Relaxed point defects in AgVO3 (Cm)

Each is one defect in a periodic cell, named by the atoms that it adds and removes. Nearby atoms may have rearranged, and its site needn't be the most stable one. Unless it was free, the lattice is the bulk crystal's, which may come from another functional.

Al in place of one V atom (Ag16AlO48V15, charge -1, atomic moments summing to 0.9 μB), loosely relaxed in r2SCAN:
80
Lattice="-9.0528 -5.3292 0.0014 -7.0296 1.7764 -7.7507 2.0232 -7.1055 -7.7521" pbc="T T T"
V -10.976 -8.887 -14.701
O -12.672 -8.904 -14.591
O -6.333 -5.306 -13.423
V -7.983 -5.327 -13.164
O -8.306 -7.093 -12.667
Ag -13.906 -8.89 -12.634
O -10.439 -8.88 -12.637
Ag -4.827 -7.045 -12.611
V -10.722 -10.666 -12.123
V -10.78 -7.097 -12.14
O -12.434 -7.11 -11.879
O -3.3 -5.338 -11.779
O -8.06 -5.307 -11.077
O -7.947 -8.851 -11.039
O -6.08 -3.545 -10.669
O -9.893 -10.666 -10.638
Al -7.85 -10.675 -10.609
O -10.09 -7.082 -10.613
V -7.754 -7.107 -10.553
O -6.05 -6.999 -10.628
V -7.783 -3.551 -10.573
O -10.145 -3.539 -10.64
Ag -4.855 -8.965 -9.81
Ag -13.78 -7.086 -9.806
Ag -4.732 -5.323 -9.797
O -8.045 -7.06 -8.881
O -8.051 -3.543 -8.899
O -7.997 -10.692 -8.807
O -3.757 -7.227 -8.713
O -12.795 -5.193 -8.679
O -3.808 -3.533 -8.697
Ag -10.47 -7.088 -8.416
Ag -1.147 -5.324 -8.386
Ag -10.555 -3.516 -8.45
Ag -6.988 -8.956 -7.82
Ag -7.029 -5.329 -7.746
Ag -7.024 -1.756 -7.745
O -5.744 -7.186 -6.955
V -4.037 -7.138 -7.048
O -1.64 -7.108 -6.983
V -13.076 -5.297 -7.01
V -4.068 -3.557 -7.019
O -1.693 -3.557 -6.991
O -10.681 -5.319 -6.944
O -5.778 -3.545 -6.871
O -10.638 -1.789 -6.896
O -5.734 0.099 -6.925
O -3.786 -5.347 -6.616
O -3.777 -1.752 -6.596
O -3.687 -8.882 -6.517
O -12.721 -3.561 -6.451
O -8.389 -8.892 -5.703
O -8.324 -5.413 -5.686
O -8.272 -1.719 -5.651
V -9.967 -5.346 -5.385
V -0.979 -3.559 -5.425
V -9.917 -1.771 -5.346
O -1.342 -5.33 -4.953
O -3.501 -3.556 -4.975
O -10.382 -7.127 -4.945
Ag -6.887 -7.147 -4.891
O -3.458 -7.1 -4.946
O -10.217 -3.559 -4.894
O -3.417 -0.008 -4.916
Ag -6.927 -3.554 -4.841
V -3.792 -5.337 -4.419
V -3.771 -1.776 -4.408
O -5.446 -5.36 -4.173
O -5.421 -1.735 -4.156
O -9.998 -5.382 -3.31
O -1.038 -3.569 -3.345
O -8.085 -7.203 -2.879
O -8.027 -3.579 -2.917
O -3.088 -1.803 -2.881
V -0.742 -1.778 -2.81
Ag -6.898 -5.268 -2.042
O -1.032 -1.819 -1.139
O -5.655 -3.597 -0.857
Ag -3.498 -1.825 -0.69
Ag -8.997 -5.278 -0.076

Al in place of one V atom (Ag16AlO48V15, charge +1, atomic moments summing to 2.9 μB), relaxed in r2SCAN:
80
Lattice="-9.0528 -5.3292 0.0014 -7.0296 1.7764 -7.7507 2.0232 -7.1055 -7.7521" pbc="T T T"
V -11.022 -8.885 -14.682
O -12.727 -8.898 -14.571
O -6.289 -5.295 -13.48
V -7.938 -5.319 -13.196
O -8.257 -7.088 -12.695
Ag -13.899 -8.884 -12.61
O -10.448 -8.878 -12.624
Ag -4.83 -7.056 -12.612
V -10.74 -10.66 -12.105
V -10.796 -7.094 -12.122
O -12.443 -7.127 -11.832
O -3.309 -5.32 -11.747
O -7.938 -8.854 -11.053
O -8.01 -5.315 -11.101
Al -7.904 -10.67 -10.67
O -6.011 -7.055 -10.651
O -10.157 -3.535 -10.658
O -6.049 -3.53 -10.674
O -9.886 -10.674 -10.618
O -10.052 -7.065 -10.618
V -7.737 -7.11 -10.577
V -7.753 -3.545 -10.604
Ag -4.887 -8.964 -9.805
Ag -13.785 -7.067 -9.776
Ag -4.74 -5.343 -9.774
O -8.015 -7.088 -8.9
O -8.052 -3.534 -8.936
O -7.926 -10.686 -8.827
O -3.812 -7.336 -8.687
O -12.851 -5.119 -8.656
O -3.852 -3.535 -8.682
Ag -10.52 -3.5 -8.462
Ag -10.491 -7.048 -8.437
Ag -1.153 -5.31 -8.411
Ag -7.003 -8.952 -7.87
Ag -7.051 -5.33 -7.771
Ag -7.044 -1.746 -7.77
V -4.085 -7.149 -7.015
O -1.637 -7.09 -6.993
V -13.117 -5.288 -6.983
O -10.713 -5.309 -6.953
V -4.117 -3.554 -7.011
O -1.693 -3.559 -7.007
O -5.794 -7.249 -6.919
O -10.65 -1.789 -6.92
O -5.782 0.146 -6.887
O -5.83 -3.542 -6.849
O -3.845 -5.362 -6.636
O -3.827 -1.739 -6.606
O -3.707 -8.896 -6.477
O -12.753 -3.542 -6.427
O -8.362 -8.883 -5.755
O -8.322 -5.37 -5.712
O -8.265 -1.776 -5.662
V -0.952 -3.554 -5.459
V -9.968 -5.342 -5.412
V -9.919 -1.768 -5.378
O -10.358 -7.12 -4.965
O -1.297 -5.327 -4.963
O -3.529 -3.558 -4.989
Ag -6.895 -7.147 -4.894
O -3.515 -7.089 -4.95
O -10.238 -3.556 -4.887
O -3.467 -0.01 -4.912
Ag -6.944 -3.56 -4.807
V -3.833 -5.327 -4.413
V -3.801 -1.783 -4.396
O -5.495 -5.326 -4.146
O -5.454 -1.763 -4.114
O -1.007 -3.553 -3.369
O -9.973 -5.37 -3.329
O -8.051 -7.163 -2.908
O -8.015 -3.559 -2.893
O -3.082 -1.807 -2.893
V -0.718 -1.773 -2.84
Ag -6.893 -5.273 -2.061
O -1.008 -1.781 -1.163
O -5.73 -3.566 -0.855
Ag -3.504 -1.802 -0.702
Ag -8.995 -5.284 -0.124

Rh in place of one V atom (Ag16O48RhV15, charge -2), loosely relaxed in r2SCAN:
80
Lattice="-9.0528 -5.3292 0.0014 -7.0296 1.7764 -7.7507 2.0232 -7.1055 -7.7521" pbc="T T T"
V -10.961 -8.88 -14.718
O -12.652 -8.895 -14.586
O -6.344 -5.307 -13.405
V -7.999 -5.321 -13.171
V -7.913 -8.845 -13.124
O -10.42 -8.872 -12.652
O -8.332 -7.068 -12.708
Ag -13.918 -8.884 -12.643
Ag -4.85 -7.058 -12.593
V -10.749 -10.665 -12.156
V -10.778 -7.097 -12.154
O -12.434 -7.117 -11.901
O -3.331 -5.326 -11.824
O -7.958 -8.737 -11.066
O -8.086 -5.293 -11.073
Rh -7.905 -10.668 -10.664
O -6.106 -3.541 -10.669
O -9.966 -10.667 -10.644
O -10.094 -7.067 -10.623
O -6.042 -6.935 -10.583
O -10.143 -3.538 -10.638
V -7.807 -3.545 -10.561
V -7.754 -7.044 -10.504
Ag -4.856 -8.941 -9.807
Ag -13.77 -7.111 -9.797
Ag -4.713 -5.296 -9.789
O -8.074 -3.54 -8.887
O -8.054 -7.032 -8.835
O -8.07 -0.065 -8.84
O -7.873 -10.673 -8.703
O -3.754 -7.213 -8.715
O -12.781 -5.231 -8.682
O -3.782 -3.53 -8.712
Ag -10.587 -3.525 -8.455
Ag -10.507 -7.116 -8.442
Ag -1.045 -5.323 -8.296
Ag -6.955 -8.914 -7.781
Ag -16.005 -3.543 -7.77
Ag -7.014 -5.312 -7.728
Ag -7.015 -1.775 -7.722
V -4.027 -7.133 -7.049
O -1.647 -7.102 -6.991
V -13.061 -5.308 -7.009
O -10.676 -5.34 -6.976
V -4.043 -3.562 -7.028
O -1.703 -3.562 -6.998
O -5.735 -7.163 -6.943
O -5.755 -3.55 -6.894
O -10.638 -1.767 -6.932
O -5.717 0.053 -6.917
O -3.775 -5.343 -6.604
O -3.761 -1.768 -6.589
O -3.681 -8.87 -6.524
O -12.719 -3.564 -6.47
O -8.395 -8.893 -5.694
O -8.329 -5.458 -5.698
O -8.293 -1.676 -5.661
V -9.972 -5.381 -5.412
V -0.99 -3.561 -5.434
O -10.406 -7.146 -4.991
O -10.249 -3.562 -4.987
O -3.514 -3.561 -4.973
Ag -6.897 -7.147 -4.865
O -3.456 -7.098 -4.948
O -1.36 -5.326 -4.948
Ag -6.899 -3.56 -4.885
O -3.415 -0.015 -4.928
V -3.792 -5.34 -4.42
V -3.772 -1.778 -4.415
O -5.441 -5.382 -4.169
O -5.42 -1.716 -4.156
O -9.999 -5.484 -3.345
O -1.065 -3.575 -3.345
O -7.943 -3.571 -2.932
O -3.081 -1.812 -2.889
O -8.079 -7.264 -2.838
V -0.741 -1.834 -2.758
Ag -6.87 -5.299 -2.046
O -5.652 -3.578 -0.879
Ag -3.538 -1.791 -0.715

Rh in place of one V atom (Ag16O48RhV15, atomic moments summing to 1.9 μB), loosely relaxed in r2SCAN:
80
Lattice="-9.0528 -5.3292 0.0014 -7.0296 1.7764 -7.7507 2.0232 -7.1055 -7.7521" pbc="T T T"
V -11.018 -8.882 -14.729
O -6.315 -5.302 -13.431
V -7.968 -5.314 -13.181
V -7.934 -8.831 -13.145
O -10.422 -8.878 -12.655
O -8.309 -7.073 -12.716
Ag -13.906 -8.881 -12.615
Ag -4.849 -7.057 -12.615
V -10.755 -10.66 -12.16
V -10.776 -7.094 -12.146
O -12.429 -7.12 -11.881
O -3.324 -5.323 -11.816
O -7.98 -8.752 -11.052
O -8.043 -5.308 -11.075
O -10.131 -3.537 -10.651
O -9.961 -10.667 -10.633
Rh -7.886 -10.666 -10.64
O -10.078 -7.057 -10.624
O -6.018 -6.996 -10.583
V -7.774 -3.551 -10.558
O -6.074 -3.546 -10.641
V -7.732 -7.045 -10.503
Ag -4.827 -8.914 -9.838
Ag -13.737 -7.103 -9.793
Ag -4.702 -5.311 -9.787
O -8.059 -3.551 -8.89
O -7.99 -10.665 -8.752
O -8.027 -7.06 -8.835
O -8.044 -0.05 -8.84
O -3.731 -7.208 -8.702
O -12.765 -5.212 -8.659
O -3.757 -3.538 -8.703
Ag -10.522 -7.097 -8.451
Ag -10.544 -3.558 -8.466
Ag -1.304 -5.329 -8.391
Ag -7.017 -8.913 -7.788
Ag -7.017 -5.319 -7.722
Ag -7.02 -1.781 -7.723
V -4.03 -7.129 -7.037
O -1.629 -7.105 -6.991
V -13.08 -5.313 -6.998
O -10.647 -5.322 -6.959
V -4.042 -3.558 -7.027
O -1.668 -3.557 -6.997
O -5.685 -10.671 -6.863
O -5.734 -7.174 -6.948
O -5.751 -3.548 -6.909
O -10.646 -1.798 -6.95
O -5.731 0.065 -6.922
O -3.77 -5.343 -6.605
O -3.758 -1.76 -6.588
O -3.698 -8.89 -6.53
O -12.747 -3.552 -6.461
O -8.36 -8.895 -5.706
O -8.309 -5.402 -5.652
O -8.304 -1.725 -5.648
V -9.962 -5.387 -5.402
V -0.953 -3.565 -5.44
O -10.358 -7.14 -4.972
O -3.469 -7.097 -4.957
O -3.494 -3.557 -4.977
Ag -6.876 -7.152 -4.877
O -1.318 -5.326 -4.948
O -10.244 -3.559 -4.912
Ag -6.907 -3.548 -4.886
O -3.425 -0.01 -4.926
V -3.795 -5.333 -4.421
V -3.779 -1.786 -4.405
O -5.45 -5.34 -4.162
O -5.434 -1.755 -4.15
O -10.013 -5.471 -3.306
O -1.018 -3.569 -3.334
O -8.018 -3.561 -2.927
O -3.087 -1.821 -2.886
O -8.041 -7.211 -2.822
V -0.702 -1.842 -2.753
Ag -6.852 -5.309 -2.084
O -5.737 -3.578 -0.896
Ag -3.531 -1.798 -0.712
Ag -9.05 -5.313 -0.034

Rh in place of one V atom (Ag16O48RhV15, charge +2, atomic moments summing to 1.9 μB), loosely relaxed in r2SCAN:
80
Lattice="-9.0528 -5.3292 0.0014 -7.0296 1.7764 -7.7507 2.0232 -7.1055 -7.7521" pbc="T T T"
V -11.121 -8.881 -14.735
O -6.285 -5.449 -13.474
V -7.936 -5.404 -13.228
O -10.5 -8.886 -12.684
O -8.345 -7.119 -12.676
Ag -4.852 -7.17 -12.602
Ag -4.939 -3.537 -12.644
V -10.859 -10.645 -12.142
V -10.798 -7.112 -12.126
O -3.472 -5.264 -11.912
O -12.437 -7.097 -11.831
O -8.043 -8.887 -11.047
O -7.95 -5.367 -11.005
O -6.001 -3.562 -10.655
O -10.164 -10.682 -10.623
O -6.038 -7.162 -10.617
O -10.063 -7.08 -10.614
O -10.007 -3.571 -10.644
V -7.73 -3.608 -10.551
V -7.747 -10.639 -10.541
V -7.756 -7.132 -10.529
Ag -4.776 -8.888 -9.774
Ag -13.814 -7.1 -9.801
Ag -4.751 -5.351 -9.811
O -8.051 -10.643 -8.873
O -8.029 -7.129 -8.854
O -7.992 -3.547 -8.88
O -3.794 -7.129 -8.654
O -12.819 -5.334 -8.672
O -3.7 -3.559 -8.702
Ag -10.536 -3.469 -8.501
Ag -10.485 -7.155 -8.433
Ag -1.449 -5.273 -8.441
Ag -6.995 -5.319 -7.761
Ag -16.063 -3.557 -7.757
Ag -7.018 -1.796 -7.752
Ag -7.152 -8.88 -7.676
O -1.562 -3.557 -7.089
V -4.074 -7.114 -6.984
O -1.588 -7.123 -7.034
V -13.113 -5.336 -7.002
O -10.63 -5.299 -7.024
V -3.987 -3.556 -7.033
O -10.717 -1.778 -6.979
O -5.805 -10.641 -6.868
O -5.781 -7.085 -6.853
O -5.687 -3.543 -6.922
O -5.762 -0.057 -6.894
O -12.847 -3.551 -6.554
O -3.779 -8.882 -6.533
O -3.709 -5.33 -6.547
O -3.686 -1.781 -6.547
O -8.289 -5.208 -5.707
O -8.37 -1.786 -5.683
O -8.285 -8.896 -5.541
V -9.944 -5.258 -5.471
V -10.018 -1.781 -5.424
Rh -1.072 -3.56 -5.297
O -3.222 -3.558 -4.965
Ag -6.937 -7.123 -4.888
O -3.445 -7.119 -4.948
O -10.299 -6.983 -4.917
O -1.238 -5.456 -4.906
O -10.37 -3.547 -4.917
Ag -6.847 -3.532 -4.879
O -3.515 0.016 -4.942
V -3.703 -5.36 -4.414
V -3.701 -1.756 -4.413
O -5.348 -5.301 -4.147
O -5.339 -1.885 -4.127
O -9.998 -5.292 -3.265
O -0.929 -3.551 -3.283
O -8.03 -7.07 -2.921
O -8.059 -3.514 -2.864
O -2.97 -1.759 -2.896
V -0.704 -1.718 -2.803
Ag -6.753 -5.32 -2.076
O -0.961 -1.773 -1.134
O -5.821 -3.542 -0.904
Ag -3.485 -1.818 -0.74

Rh in place of one V atom (Ag16O48RhV15, charge +4), loosely relaxed in r2SCAN:
80
Lattice="-9.0528 -5.3292 0.0014 -7.0296 1.7764 -7.7507 2.0232 -7.1055 -7.7521" pbc="T T T"
V -11.079 -8.879 -14.727
O -6.277 -5.289 -13.472
V -7.942 -8.818 -13.188
V -7.932 -5.306 -13.211
O -8.263 -7.072 -12.719
Ag -13.9 -8.863 -12.619
O -10.395 -8.88 -12.62
Ag -4.848 -7.056 -12.575
V -10.723 -10.646 -12.111
V -10.793 -7.099 -12.108
O -12.439 -7.14 -11.803
O -3.277 -5.312 -11.726
O -7.938 -8.782 -11.06
O -7.942 -5.325 -11.068
O -6.016 -3.538 -10.665
O -9.859 -10.688 -10.596
O -5.965 -7.095 -10.584
O -10.014 -7.042 -10.619
O -10.092 -3.548 -10.638
V -7.732 -3.546 -10.576
V -7.731 -7.055 -10.524
Ag -4.863 -8.889 -9.792
Ag -4.762 -5.313 -9.758
Ag -4.794 -1.785 -9.738
O -7.997 -7.108 -8.852
O -8.011 -3.555 -8.909
O -7.83 -10.675 -8.786
O -3.821 -7.244 -8.656
O -3.836 -3.516 -8.653
O -12.848 -5.22 -8.621
Ag -10.541 -7.081 -8.47
Ag -10.472 -3.496 -8.471
Ag -1.379 -5.325 -8.434
Ag -7.049 -8.896 -7.791
Ag -7.033 -5.331 -7.75
Ag -7.067 -1.746 -7.735
V -4.101 -7.119 -6.978
O -1.635 -7.096 -6.997
V -13.142 -5.296 -6.957
O -10.599 -5.304 -6.996
O -1.68 -3.558 -7.018
V -4.107 -3.541 -6.978
O -10.668 -1.773 -6.982
O -5.784 -10.717 -6.874
O -5.814 -7.201 -6.873
O -5.832 -3.539 -6.833
O -5.808 0.147 -6.848
O -3.837 -5.343 -6.605
O -3.827 -1.734 -6.566
O -3.785 -8.92 -6.486
O -12.772 -3.518 -6.451
O -8.358 -8.911 -5.742
O -8.293 -1.761 -5.665
O -8.254 -5.364 -5.649
V -0.953 -3.567 -5.471
V -9.927 -5.384 -5.45
O -10.314 -7.125 -4.979
O -3.47 -3.547 -4.97
O -3.508 -7.098 -4.949
O -1.298 -5.328 -4.935
O -10.192 -3.555 -4.915
Ag -6.897 -3.512 -4.879
O -3.409 0.01 -4.93
Ag -6.876 -7.137 -4.846
V -3.787 -5.321 -4.389
V -3.761 -1.771 -4.382
O -5.449 -5.276 -4.118
O -5.419 -1.757 -4.105
O -9.926 -5.44 -3.304
O -0.957 -3.546 -3.306
O -7.932 -3.54 -2.97
Rh -9.825 -3.558 -2.926
O -3.022 -1.801 -2.881
O -7.978 -7.17 -2.844
V -0.674 -1.824 -2.773
Ag -6.801 -5.311 -2.079
O -0.942 -1.695 -1.093
O -5.855 -3.488 -0.919
Ag -3.524 -1.73 -0.735
Ag -8.981 -5.301 -0.094

Rh in place of one V atom (Ag16O48RhV15, charge -4), loosely relaxed in r2SCAN:
80
Lattice="-9.0528 -5.3292 0.0014 -7.0296 1.7764 -7.7507 2.0232 -7.1055 -7.7521" pbc="T T T"
V -11.007 -8.869 -14.802
O -6.304 -5.284 -13.418
V -7.979 -5.2 -13.165
Ag -4.849 -7.067 -12.802
O -10.378 -8.891 -12.713
O -8.304 -7.096 -12.712
Ag -4.735 -3.64 -12.489
V -10.707 -10.659 -12.178
V -10.643 -7.098 -12.15
O -12.277 -7.129 -11.866
O -3.323 -5.32 -11.95
O -7.963 -8.875 -11.094
O -8.018 -5.345 -11.091
O -6 -7.108 -10.751
O -10.113 -3.605 -10.656
O -10.06 -10.635 -10.629
O -9.979 -7.124 -10.599
V -7.715 -7.081 -10.626
V -7.88 -3.527 -10.494
O -6.188 -3.54 -10.546
Ag -13.875 -7.068 -9.967
Ag -4.712 -8.876 -9.859
Ag -4.802 -5.357 -9.906
O -7.96 -10.647 -8.956
O -7.916 -7.066 -8.933
O -3.947 -3.545 -8.878
O -12.718 -5.354 -8.752
O -8.152 -3.74 -8.815
O -3.71 -7.101 -8.73
Ag -10.518 -3.636 -8.433
Ag -10.144 -7.313 -8.266
Ag -1.115 -5.023 -8.313
Ag -7.013 -1.763 -7.797
Ag -7.003 -12.352 -7.719
Ag -6.912 -5.35 -7.68
Ag -7.385 -8.89 -7.433
V -3.986 -3.549 -7.178
V -4.01 -7.109 -7.053
V -13.004 -5.335 -7.08
O -5.707 -7.245 -6.99
O -1.677 -7.013 -6.985
O -10.758 -5.395 -6.973
O -2.19 -3.551 -7.009
O -10.663 -1.779 -7.023
O -5.676 0.108 -7.035
O -5.667 -10.633 -6.94
O -5.783 -3.502 -6.894
O -3.645 -8.892 -6.578
O -3.914 -5.357 -6.552
O -12.722 -3.53 -6.593
O -3.868 -1.734 -6.553
Rh -0.604 -3.539 -5.815
O -8.346 -5.386 -5.669
O -8.346 -1.758 -5.714
V -10.007 -5.448 -5.396
V -9.999 -1.769 -5.449
O -7.868 -8.888 -5.124
O -3.404 -7.096 -4.956
O -3.392 0.017 -4.96
O -10.33 -7.144 -4.884
O -1.275 -5.283 -4.898
O -10.315 -3.555 -4.941
Ag -6.867 -3.551 -4.945
Ag -6.781 -7.054 -4.76
O -3.689 -3.54 -4.84
V -3.8 -5.313 -4.431
V -3.802 -1.768 -4.429
O -5.455 -5.423 -4.103
O -5.452 -1.619 -4.138
O -10.051 -5.31 -3.323
O -8.023 -3.558 -2.983
V -9.736 -3.553 -2.898
O -1.119 -3.531 -2.875
O -3.098 -1.696 -2.897
O -8.185 -7.077 -2.699
V -0.838 -1.786 -2.703
Ag -6.782 -5.332 -2.048
O -5.731 -3.542 -0.988
O -1.136 -1.615 -1.018
Ag -3.541 -1.671 -0.692

Rh in place of one V atom (Ag16O48RhV15, charge -3, atomic moments summing to 0.9 μB), loosely relaxed in r2SCAN:
80
Lattice="-9.0528 -5.3292 0.0014 -7.0296 1.7764 -7.7507 2.0232 -7.1055 -7.7521" pbc="T T T"
Ag -4.948 -5.34 -15.432
V -10.989 -8.846 -14.8
O -6.291 -5.292 -13.384
V -7.965 -8.85 -13.13
V -7.944 -5.311 -13.136
O -10.399 -8.731 -12.732
Ag -13.784 -8.954 -12.577
O -8.249 -7.068 -12.626
Ag -4.773 -7.053 -12.604
Rh -10.469 -10.663 -12.346
V -10.826 -7.066 -12.144
O -3.352 -5.351 -12.026
O -12.491 -7.034 -11.892
O -8.009 -8.856 -11.016
O -8.039 -5.311 -11.021
O -10.13 -7.055 -10.618
O -6.048 -7.063 -10.594
O -10.153 -3.535 -10.629
O -6.068 -3.549 -10.575
O -9.864 -10.666 -10.501
V -7.736 -7.105 -10.542
V -7.752 -3.554 -10.523
V -7.979 -10.665 -10.383
Ag -4.125 -5.346 -9.991
Ag -4.858 -8.937 -9.859
Ag -13.808 -7.108 -9.827
O -8.06 -7.109 -8.863
O -8.09 -3.546 -8.849
O -8.049 -10.665 -8.693
O -3.707 -7.219 -8.712
O -12.736 -5.317 -8.744
O -3.733 -3.501 -8.671
Ag -10.534 -7.185 -8.456
Ag -1.63 -5.327 -8.497
Ag -10.56 -3.536 -8.432
Ag -7.005 -8.861 -7.703
Ag -7.142 -5.333 -7.724
Ag -7.093 -1.78 -7.72
V -13.06 -5.363 -7.069
O -5.668 -10.622 -6.986
O -5.742 -7.057 -6.96
V -4.038 -7.104 -7.046
O -10.663 -5.386 -6.995
V -4.094 -3.568 -7.01
O -10.66 -1.73 -6.968
O -5.717 -0.051 -7.01
O -1.605 -7.089 -6.947
O -5.791 -3.597 -6.916
O -1.516 -3.575 -6.949
O -3.74 -8.829 -6.567
O -3.71 -5.326 -6.601
O -12.781 -3.574 -6.632
O -3.764 -1.821 -6.598
O -8.255 -8.952 -5.575
O -8.366 -5.32 -5.614
O -8.319 -1.757 -5.595
V -10.036 -5.35 -5.397
V -0.867 -3.576 -5.381
O -3.454 -7.077 -4.954
O -10.394 -3.554 -4.956
O -3.474 -3.572 -4.979
O -3.332 -0.156 -5.003
O -10.255 -7.15 -4.907
Ag -6.909 -7.079 -4.879
O -1.278 -5.322 -4.877
Ag -6.975 -3.556 -4.806
V -3.784 -5.33 -4.412
V -3.795 -1.811 -4.407
O -5.444 -5.333 -4.179
O -5.451 -1.812 -4.137
O -10.049 -5.366 -3.276
O -1.003 -3.564 -3.266
O -3.068 -1.829 -2.891
O -8.092 -7.133 -2.823
O -8.216 -3.578 -2.823
V -0.755 -1.772 -2.775
Ag -6.831 -5.282 -2.073
O -1.057 -1.763 -1.102
O -5.652 -3.524 -0.976
Ag -3.539 -1.723 -0.717

Rh in place of one V atom (Ag16O48RhV15, charge -1, atomic moments summing to 0.9 μB), loosely relaxed in r2SCAN:
80
Lattice="-9.0528 -5.3292 0.0014 -7.0296 1.7764 -7.7507 2.0232 -7.1055 -7.7521" pbc="T T T"
V -11.003 -8.882 -14.73
O -6.327 -5.305 -13.411
V -7.98 -5.315 -13.177
V -7.927 -8.834 -13.135
O -10.43 -8.874 -12.66
O -8.321 -7.069 -12.718
Ag -13.913 -8.879 -12.626
Ag -4.851 -7.063 -12.613
V -10.762 -10.66 -12.166
V -10.778 -7.094 -12.153
O -12.432 -7.115 -11.891
O -3.337 -5.323 -11.83
O -7.972 -8.735 -11.063
O -8.067 -5.3 -11.077
O -9.971 -10.664 -10.647
Rh -7.891 -10.665 -10.64
O -10.087 -7.058 -10.627
O -6.031 -6.958 -10.595
O -10.137 -3.538 -10.645
V -7.787 -3.549 -10.559
O -6.086 -3.546 -10.649
V -7.741 -7.041 -10.503
Ag -4.829 -8.918 -9.832
Ag -13.746 -7.109 -9.793
Ag -4.704 -5.305 -9.787
O -8.067 -3.551 -8.888
O -8.036 -7.043 -8.835
O -8.056 -0.074 -8.838
O -7.973 -10.671 -8.731
O -3.737 -7.198 -8.708
O -12.762 -5.237 -8.664
O -3.756 -3.537 -8.707
Ag -10.562 -3.556 -8.459
Ag -10.513 -7.097 -8.446
Ag -1.222 -5.323 -8.37
Ag -6.998 -8.914 -7.779
Ag -7.012 -5.315 -7.724
Ag -7.013 -1.79 -7.725
V -4.027 -7.13 -7.042
O -1.632 -7.101 -6.993
V -13.073 -5.316 -7
O -10.651 -5.327 -6.955
V -4.034 -3.561 -7.029
O -1.673 -3.558 -6.997
O -5.667 -10.664 -6.859
O -5.731 -7.158 -6.946
O -5.743 -3.551 -6.904
O -10.644 -1.791 -6.942
O -5.725 0.044 -6.927
O -3.761 -5.34 -6.6
O -3.749 -1.769 -6.584
O -3.692 -8.88 -6.532
O -12.744 -3.559 -6.47
O -8.37 -8.892 -5.691
O -8.31 -5.411 -5.662
O -8.301 -1.712 -5.654
V -9.959 -5.382 -5.394
V -0.964 -3.561 -5.434
O -10.373 -7.142 -4.979
O -3.463 -7.097 -4.956
O -3.492 -3.559 -4.974
Ag -6.883 -7.146 -4.871
O -1.331 -5.325 -4.947
O -10.251 -3.557 -4.927
Ag -6.908 -3.545 -4.878
O -3.428 -0.012 -4.928
V -3.791 -5.334 -4.422
V -3.775 -1.784 -4.411
O -5.443 -5.351 -4.171
O -5.427 -1.748 -4.162
O -10.004 -5.487 -3.318
O -1.036 -3.574 -3.338
O -8.005 -3.562 -2.932
O -3.088 -1.818 -2.887
O -8.052 -7.237 -2.826
V -0.713 -1.842 -2.75
Ag -6.847 -5.305 -2.065
O -5.706 -3.581 -0.893
Ag -3.533 -1.796 -0.711
Ag -9.031 -5.322 -0.017

Rh in place of one V atom (Ag16O48RhV15, charge +1, atomic moments summing to 2.8 μB), relaxed in r2SCAN:
80
Lattice="-9.0528 -5.3292 0.0014 -7.0296 1.7764 -7.7507 2.0232 -7.1055 -7.7521" pbc="T T T"
V -11.06 -8.881 -14.738
O -6.312 -5.302 -13.439
V -7.941 -8.831 -13.171
V -7.964 -5.314 -13.183
O -10.428 -8.881 -12.656
O -8.302 -7.079 -12.711
Ag -13.907 -8.881 -12.598
Ag -4.851 -7.057 -12.607
V -10.748 -10.656 -12.155
V -10.778 -7.096 -12.141
O -12.427 -7.12 -11.865
O -3.312 -5.325 -11.799
O -7.985 -8.772 -11.06
O -8.017 -5.32 -11.06
Rh -7.87 -10.664 -10.657
O -10.119 -3.539 -10.651
O -9.938 -10.667 -10.624
O -10.061 -7.06 -10.625
O -6.018 -7.053 -10.58
O -6.064 -3.55 -10.629
V -7.741 -7.056 -10.508
V -7.764 -3.552 -10.549
Ag -4.814 -8.901 -9.842
Ag -13.76 -7.098 -9.792
Ag -4.721 -5.322 -9.789
O -8.052 -3.554 -8.884
O -7.93 -10.662 -8.777
O -8.023 -7.106 -8.837
O -8.038 -0.007 -8.838
O -3.736 -7.204 -8.697
O -12.776 -5.22 -8.654
O -3.764 -3.54 -8.697
Ag -10.539 -7.099 -8.459
Ag -10.54 -3.559 -8.474
Ag -1.329 -5.332 -8.405
Ag -7.021 -8.903 -7.775
Ag -7.024 -5.33 -7.726
Ag -7.028 -1.776 -7.729
V -4.035 -7.124 -7.03
O -1.629 -7.107 -6.989
V -13.092 -5.317 -6.993
O -10.641 -5.319 -6.97
V -4.045 -3.557 -7.025
O -1.661 -3.561 -6.997
O -10.654 -1.797 -6.97
O -5.736 -10.669 -6.876
O -5.739 -7.171 -6.939
O -5.754 -3.548 -6.902
O -5.742 0.062 -6.914
O -3.77 -5.344 -6.602
O -3.759 -1.758 -6.584
O -3.72 -8.903 -6.531
O -12.771 -3.538 -6.468
O -8.357 -8.895 -5.708
O -8.302 -5.392 -5.652
O -8.307 -1.737 -5.658
V -9.959 -5.388 -5.418
V -0.951 -3.566 -5.44
O -10.351 -7.135 -4.966
O -3.468 -7.1 -4.958
O -3.477 -3.556 -4.974
Ag -6.874 -7.152 -4.867
O -1.306 -5.328 -4.936
O -10.24 -3.558 -4.92
Ag -6.905 -3.546 -4.891
O -3.421 -0.003 -4.931
V -3.789 -5.331 -4.418
V -3.773 -1.785 -4.405
O -5.445 -5.326 -4.156
O -5.428 -1.765 -4.146
O -10.011 -5.452 -3.306
O -0.993 -3.56 -3.316
O -8.01 -3.555 -2.925
O -3.073 -1.814 -2.888
O -8.039 -7.161 -2.815
V -0.708 -1.832 -2.753
Ag -6.832 -5.314 -2.089
O -5.791 -3.563 -0.915
Ag -3.542 -1.794 -0.721
Ag -9.049 -5.319 -0.027
